Relaxed structures: P-6m2 NbN(10-10) on Pm-3m SrTiO3(100)

9 cells of NbN(10-10) on 5 of SrTiO3(100), with [1-210] along [012]; the film is strained by +1.2% and −1.4% in the plane and +0.1% along its normal. The learned potential PET-MAD placed the film on the substrate, for up to three pairs of terminations. DFT then relaxed up to 6 Å on each side of the interface, with the rest of the substrate held and the rest of the film rigid, and the same atoms of each slab alone.

The interface (45 N, 45 Nb, 75 O, 25 Sr and 25 Ti atoms), relaxed in r2SCAN+rVV10:
215
Lattice="3.902 7.804 0 -7.804 3.902 0 0 0 44.8" pbc="T T F"
O -1.954 1.948 6.932
O -5.856 5.85 6.932
O -1.954 5.85 6.932
O 1.948 5.85 6.932
O -1.954 9.752 6.932
Sr -7.8 3.904 7.141
Sr -3.898 3.904 7.141
Sr 0.004 3.904 7.141
Sr -3.898 7.806 7.141
Sr 0.004 7.806 7.141
Ti -1.95 1.952 8.833
Ti -5.852 5.854 8.833
Ti -1.95 5.854 8.833
Ti 1.952 5.854 8.833
Ti -1.95 9.756 8.833
O -0.001 1.949 8.879
O -5.854 3.9 8.878
O -1.952 3.9 8.878
O 1.95 3.9 8.878
O -3.903 5.851 8.879
O -0.001 5.851 8.879
O -1.952 7.802 8.878
O 1.95 7.802 8.878
O -3.903 9.753 8.879
O -0.001 9.753 8.879
O -1.952 1.949 10.844
O -5.854 5.851 10.844
O -1.952 5.851 10.844
O 1.95 5.851 10.844
O -1.952 9.753 10.844
Sr -7.802 3.903 10.886
Sr -3.9 3.903 10.886
Sr 0.002 3.903 10.886
Sr -3.9 7.805 10.886
Sr 0.002 7.805 10.886
O -3.902 1.951 12.779
Ti -1.951 1.951 12.779
O 0 1.951 12.779
O -5.853 3.902 12.779
O -1.951 3.902 12.779
O 1.951 3.902 12.779
Ti -5.853 5.853 12.779
O -3.902 5.853 12.779
Ti -1.951 5.853 12.779
O 0 5.853 12.779
Ti 1.951 5.853 12.779
O -1.951 7.804 12.779
O 1.951 7.804 12.779
O -3.902 9.755 12.779
Ti -1.951 9.755 12.779
Sr 0 0 14.73
O -1.951 1.951 14.73
Sr -3.902 3.902 14.73
Sr 0 3.902 14.73
O -5.853 5.853 14.73
O -1.951 5.853 14.73
O 1.951 5.853 14.73
Sr -3.902 7.804 14.73
Sr 0 7.804 14.73
O -1.951 9.755 14.73
O -3.902 1.951 16.681
Ti -1.951 1.951 16.681
O 0 1.951 16.681
O -5.853 3.902 16.681
O -1.951 3.902 16.681
O 1.951 3.902 16.681
Ti -5.853 5.853 16.681
O -3.902 5.853 16.681
Ti -1.951 5.853 16.681
O 0 5.853 16.681
Ti 1.951 5.853 16.681
O -1.951 7.804 16.681
O 1.951 7.804 16.681
O -3.902 9.755 16.681
Ti -1.951 9.755 16.681
Sr 0 0 18.632
O -1.951 1.951 18.632
Sr -3.902 3.902 18.632
Sr 0 3.902 18.632
O -5.853 5.853 18.632
O -1.951 5.853 18.632
O 1.951 5.853 18.632
Sr -3.902 7.804 18.632
Sr 0 7.804 18.632
O -1.951 9.755 18.632
O 0.021 1.936 20.545
O -5.84 7.798 20.524
O -3.903 9.76 20.539
O -3.889 1.95 20.614
Ti -1.969 1.953 20.55
O -5.837 3.906 20.605
O -1.936 3.896 20.573
O -3.889 5.844 20.56
O 0.008 5.846 20.572
Ti 1.917 5.841 20.582
Ti -5.878 5.87 20.567
Ti -1.977 5.859 20.561
O -1.94 7.802 20.554
O 1.953 7.788 20.606
Ti -2 9.76 20.555
O -1.819 1.948 22.49
Sr -3.905 3.914 22.512
O -1.941 5.871 22.519
O -5.81 5.978 22.546
Sr -0.08 7.81 22.54
O -2.054 9.725 22.496
Sr 0.004 3.889 22.601
O 1.964 5.713 22.559
Sr -3.953 7.794 22.61
Sr 3.854 7.79 22.56
O -3.86 1.964 24.205
Ti -2.064 2.01 24.311
O -5.732 3.867 24.276
O -1.89 3.867 24.338
O 1.873 7.804 24.314
Ti -2.091 9.706 24.349
Ti -5.88 5.646 24.419
Ti -2.008 5.84 24.397
O -0.007 5.82 24.368
O -3.816 5.87 24.393
O -1.95 7.854 24.384
O 0.111 1.839 24.451
Ti 1.81 6.029 24.46
O -3.922 9.831 24.451
O -5.796 7.779 24.804
Nb -5.772 7.74 26.687
N 1.437 5.852 26.838
N -5.203 5.741 26.859
N -2.519 10.918 27.023
N -1.22 0.636 27.054
N 0.094 3.208 27.088
N -2.507 4.525 27.085
N -1.258 7.038 27.078
N -3.842 8.365 27.077
N 0.088 9.685 27.094
Nb -4.477 3.818 27.648
Nb -4.443 10.339 27.649
Nb -1.867 2.546 27.727
Nb -7.115 5.138 27.653
Nb -0.559 5.131 27.729
Nb -3.201 6.438 27.732
Nb 0.726 7.752 27.65
Nb -1.881 9.016 27.717
N -0.552 1.885 29.421
N -3.181 3.185 29.431
N -5.792 4.503 29.379
N -1.877 5.783 29.448
N 2.042 7.058 29.382
N -0.572 8.381 29.428
N -3.198 9.681 29.414
N 0.651 4.537 29.497
N -4.405 7.032 29.498
Nb -1.223 3.842 30.29
Nb -3.829 5.126 30.279
Nb 0.076 6.44 30.278
Nb -6.41 6.463 30.253
Nb -2.529 7.726 30.288
Nb -5.146 9.005 30.251
Nb 1.376 9.031 30.267
Nb -1.227 10.338 30.264
Nb -3.827 11.635 30.25
N 0.075 3.182 31.973
N -2.526 4.482 31.973
N -5.127 5.783 31.973
N 1.376 5.783 31.973
N -1.225 7.084 31.973
N -3.827 8.384 31.973
N 2.677 8.384 31.973
N 0.075 9.685 31.973
N -2.526 10.986 31.973
Nb -1.877 2.53 32.828
Nb -4.479 3.831 32.828
Nb -7.08 5.132 32.828
Nb -0.577 5.132 32.828
Nb -3.178 6.433 32.828
Nb -5.779 7.733 32.828
Nb 0.724 7.733 32.828
Nb -1.877 9.034 32.828
Nb -4.479 10.335 32.828
N -0.578 1.88 34.53
N -3.179 3.181 34.53
N -5.781 4.482 34.53
N 0.723 4.482 34.53
N -1.879 5.782 34.53
N -4.48 7.083 34.53
N 2.023 7.083 34.53
N -0.578 8.384 34.53
N -3.179 9.684 34.53
Nb -1.228 3.831 35.395
Nb -3.829 5.131 35.395
Nb -6.43 6.432 35.395
Nb 0.073 6.432 35.395
Nb -2.528 7.733 35.395
Nb -5.13 9.033 35.395
Nb 1.374 9.033 35.395
Nb -1.228 10.334 35.395
Nb -3.829 11.635 35.395
N 0.073 3.181 37.076
N -2.528 4.481 37.076
N -5.13 5.782 37.076
N 1.374 5.782 37.076
N -1.228 7.083 37.076
N -3.829 8.383 37.076
N 2.674 8.383 37.076
N 0.073 9.684 37.076
N -2.528 10.985 37.076
Nb -1.878 2.532 37.927
Nb -4.479 3.833 37.927
Nb -7.081 5.133 37.927
Nb -0.578 5.133 37.927
Nb -3.179 6.434 37.927
Nb -5.78 7.735 37.927
Nb 0.723 7.735 37.927
Nb -1.878 9.035 37.927
Nb -4.479 10.336 37.927

The strained slab of P-6m2 NbN(10-10) alone (45 N and 45 Nb atoms), relaxed in r2SCAN+rVV10:
90
Lattice="3.902 7.804 0 -7.804 3.902 0 0 0 24" pbc="T T F"
N 0.066 3.167 6.556
N -2.535 4.468 6.556
N -5.137 5.769 6.556
N 1.367 5.769 6.556
N -1.235 7.069 6.556
N -3.836 8.37 6.556
N 2.667 8.37 6.556
N 0.066 9.671 6.556
N -2.535 10.972 6.556
Nb -1.886 2.519 7.165
Nb -4.487 3.819 7.165
Nb -7.089 5.12 7.165
Nb -0.585 5.12 7.165
Nb -3.187 6.421 7.165
Nb -5.788 7.721 7.165
Nb 0.715 7.721 7.165
Nb -1.886 9.022 7.165
Nb -4.487 10.323 7.165
N -0.584 1.866 8.931
N -3.185 3.167 8.931
N -5.786 4.468 8.931
N 0.717 4.468 8.931
N -1.884 5.768 8.931
N -4.486 7.069 8.931
N 2.018 7.069 8.931
N -0.584 8.37 8.931
N -3.185 9.67 8.931
Nb -1.234 3.817 9.779
Nb -3.836 5.118 9.779
Nb -6.437 6.418 9.779
Nb 0.066 6.419 9.779
Nb -2.535 7.719 9.779
Nb -5.136 9.02 9.779
Nb 1.367 9.02 9.779
Nb -1.234 10.32 9.779
Nb -3.836 11.621 9.779
N 0.067 3.168 11.495
N -2.534 4.469 11.495
N -5.135 5.769 11.495
N 1.368 5.769 11.495
N -1.233 7.07 11.495
N -3.834 8.371 11.495
N 2.669 8.371 11.495
N 0.067 9.671 11.495
N -2.534 10.972 11.495
Nb -1.885 2.517 12.35
Nb -4.487 3.817 12.35
Nb -7.088 5.118 12.35
Nb -0.584 5.118 12.35
Nb -3.186 6.419 12.35
Nb -5.787 7.719 12.35
Nb 0.716 7.719 12.35
Nb -1.885 9.02 12.35
Nb -4.487 10.321 12.35
N -0.586 1.867 14.052
N -3.187 3.167 14.052
N -5.788 4.468 14.052
N 0.715 4.468 14.052
N -1.887 5.768 14.052
N -4.488 7.069 14.052
N 2.015 7.069 14.052
N -0.586 8.37 14.052
N -3.187 9.671 14.052
Nb -1.235 3.817 14.916
Nb -3.837 5.117 14.916
Nb -6.438 6.418 14.916
Nb 0.065 6.418 14.916
Nb -2.536 7.719 14.916
Nb -5.137 9.019 14.916
Nb 1.366 9.019 14.916
Nb -1.235 10.32 14.916
Nb -3.837 11.621 14.916
N 0.065 3.167 16.598
N -2.536 4.468 16.598
N -5.137 5.768 16.598
N 1.366 5.768 16.598
N -1.235 7.069 16.598
N -3.837 8.37 16.598
N 2.667 8.369 16.598
N 0.065 9.67 16.598
N -2.536 10.971 16.598
Nb -1.886 2.518 17.448
Nb -4.487 3.819 17.448
Nb -7.089 5.119 17.448
Nb -0.585 5.119 17.448
Nb -3.187 6.42 17.448
Nb -5.788 7.721 17.448
Nb 0.715 7.721 17.448
Nb -1.886 9.021 17.448
Nb -4.487 10.322 17.448

The interface (45 N, 45 Nb, 75 O, 25 Sr and 25 Ti atoms), relaxed in r2SCAN+rVV10:
215
Lattice="3.902 7.804 0 -7.804 3.902 0 0 0 44.8" pbc="T T F"
O -3.856 1.98 6.912
O 0.046 1.979 6.912
O -5.815 3.937 6.906
O -1.913 3.937 6.906
O -3.856 5.881 6.912
O 0.046 5.881 6.912
O -5.815 7.839 6.906
O -1.913 7.839 6.906
O 1.989 7.839 6.906
O -3.856 9.783 6.912
Ti -2.012 1.904 7
Ti -5.914 5.806 7
Ti -2.012 5.806 7
Ti 1.89 5.806 7
Ti -2.012 9.708 7
Sr -3.937 3.886 8.74
Sr -0.035 3.886 8.74
Sr -3.937 7.787 8.74
Sr -0.035 7.787 8.74
Sr 3.867 7.787 8.74
O -1.932 1.957 8.84
O -5.834 5.859 8.84
O -1.932 5.859 8.84
O 1.97 5.859 8.84
O -1.932 9.761 8.84
Ti -1.994 1.948 10.808
O -3.88 1.952 10.79
O 0.022 1.952 10.79
O -5.825 3.902 10.791
O -1.923 3.902 10.791
Ti -5.896 5.85 10.808
Ti -1.994 5.85 10.808
Ti 1.908 5.85 10.808
O -3.88 5.854 10.79
O 0.022 5.854 10.79
O -5.825 7.804 10.791
O -1.923 7.804 10.791
O 1.979 7.804 10.791
O -3.88 9.756 10.79
Ti -1.994 9.752 10.808
Sr 0 0 12.73
O -1.951 1.951 12.73
Sr -3.902 3.902 12.73
Sr 0 3.902 12.73
O -5.853 5.853 12.73
O -1.951 5.853 12.73
O 1.951 5.853 12.73
Sr -3.902 7.804 12.73
Sr 0 7.804 12.73
O -1.951 9.755 12.73
O -3.902 1.951 14.681
Ti -1.951 1.951 14.681
O 0 1.951 14.681
O -5.853 3.902 14.681
O -1.951 3.902 14.681
O 1.951 3.902 14.681
Ti -5.853 5.853 14.681
O -3.902 5.853 14.681
Ti -1.951 5.853 14.681
O 0 5.853 14.681
Ti 1.951 5.853 14.681
O -1.951 7.804 14.681
O 1.951 7.804 14.681
O -3.902 9.755 14.681
Ti -1.951 9.755 14.681
Sr 0 0 16.632
O -1.951 1.951 16.632
Sr -3.902 3.902 16.632
Sr 0 3.902 16.632
O -5.853 5.853 16.632
O -1.951 5.853 16.632
O 1.951 5.853 16.632
Sr -3.902 7.804 16.632
Sr 0 7.804 16.632
O -1.951 9.755 16.632
O -3.902 1.951 18.583
Ti -1.951 1.951 18.583
O 0 1.951 18.583
O -5.853 3.902 18.583
O -1.951 3.902 18.583
O 1.951 3.902 18.583
Ti -5.853 5.853 18.583
O -3.902 5.853 18.583
Ti -1.951 5.853 18.583
O 0 5.853 18.583
Ti 1.951 5.853 18.583
O -1.951 7.804 18.583
O 1.951 7.804 18.583
O -3.902 9.755 18.583
Ti -1.951 9.755 18.583
O -1.928 1.933 20.496
Sr -3.903 3.902 20.503
Sr 0.002 3.906 20.505
O 1.95 5.846 20.511
O -5.874 5.881 20.499
O -1.93 5.875 20.497
Sr -3.907 7.806 20.505
Sr 0.004 7.803 20.506
Sr 3.9 7.8 20.505
O -1.976 9.733 20.498
O -5.866 3.915 22.4
O -1.941 3.891 22.413
O -3.89 5.867 22.401
O -0.011 9.746 22.413
Ti -1.947 1.957 22.529
O 0.003 1.954 22.541
O 1.937 3.908 22.491
Ti -5.856 5.846 22.534
Ti -1.958 5.856 22.529
O 0.002 5.864 22.467
Ti 1.951 5.852 22.542
O -1.951 7.805 22.542
O 1.963 7.798 22.46
O -3.913 9.74 22.481
Ti -1.946 9.752 22.533
Sr -3.91 3.903 24.238
Sr -0.039 3.973 24.275
Sr -3.951 7.757 24.28
Sr 0.071 7.829 24.273
Sr -3.879 11.651 24.272
O -2.066 1.934 24.383
O -1.958 5.728 24.39
O -5.7 5.836 24.392
O 1.92 5.876 24.449
O -1.961 9.899 24.385
N -4.036 3.948 27.031
N -5.321 7.845 27.048
N 1.133 7.866 27.046
N -4.023 10.479 27.047
N -1.407 2.677 27.114
N -6.687 5.238 27.099
N -0.141 5.232 27.051
N -2.771 6.596 27.095
N -1.417 9.121 27.119
Nb 1.813 5.904 27.601
Nb -0.792 0.711 27.724
Nb -3.387 2 27.691
Nb -5.995 3.297 27.689
Nb 0.51 3.299 27.737
Nb -2.086 4.611 27.683
Nb -4.7 5.909 27.671
Nb -0.799 7.204 27.729
Nb -3.385 8.51 27.734
N -4.691 2.657 29.444
N -3.393 5.253 29.437
N 0.51 6.554 29.435
N -4.692 9.16 29.435
N -2.092 1.352 29.451
N -7.295 3.951 29.457
N -0.789 3.96 29.461
N -5.992 6.556 29.45
N -2.092 7.855 29.472
Nb -0.14 2.003 30.306
Nb -2.742 3.307 30.294
Nb -5.341 4.604 30.292
Nb 1.165 4.612 30.291
Nb -1.441 5.903 30.299
Nb -4.045 7.204 30.297
Nb 2.457 7.199 30.289
Nb -0.138 8.507 30.3
Nb -2.742 9.81 30.301
N -1.44 2.654 32.011
N -4.042 3.955 32.011
N -6.643 5.256 32.011
N -0.14 5.256 32.011
N -2.741 6.556 32.011
N -5.342 7.857 32.011
N 1.161 7.857 32.011
N -1.44 9.158 32.011
N -4.042 10.458 32.011
Nb -0.792 0.702 32.866
Nb -3.393 2.003 32.866
Nb -5.994 3.304 32.866
Nb 0.509 3.304 32.866
Nb -2.092 4.604 32.866
Nb -4.694 5.905 32.866
Nb 1.81 5.905 32.866
Nb -0.792 7.206 32.866
Nb -3.393 8.506 32.866
N -2.094 1.353 34.568
N -4.695 2.654 34.568
N -7.296 3.954 34.568
N -0.793 3.954 34.568
N -3.394 5.255 34.568
N -5.996 6.556 34.568
N 0.508 6.556 34.568
N -2.094 7.856 34.568
N -4.695 9.157 34.568
Nb -0.142 2.002 35.432
Nb -2.743 3.303 35.432
Nb -5.345 4.604 35.432
Nb 1.159 4.604 35.432
Nb -1.443 5.904 35.432
Nb -4.044 7.205 35.432
Nb 2.459 7.205 35.432
Nb -0.142 8.506 35.432
Nb -2.743 9.806 35.432
N -1.442 2.653 37.114
N -4.044 3.954 37.114
N -6.645 5.255 37.114
N -0.142 5.255 37.114
N -2.743 6.555 37.114
N -5.345 7.856 37.114
N 1.159 7.856 37.114
N -1.442 9.157 37.114
N -4.044 10.457 37.114
Nb -0.792 0.704 37.964
Nb -3.394 2.005 37.964
Nb -5.995 3.305 37.964
Nb 0.508 3.305 37.964
Nb -2.093 4.606 37.964
Nb -4.694 5.907 37.964
Nb 1.809 5.907 37.964
Nb -0.793 7.207 37.964
Nb -3.394 8.508 37.964
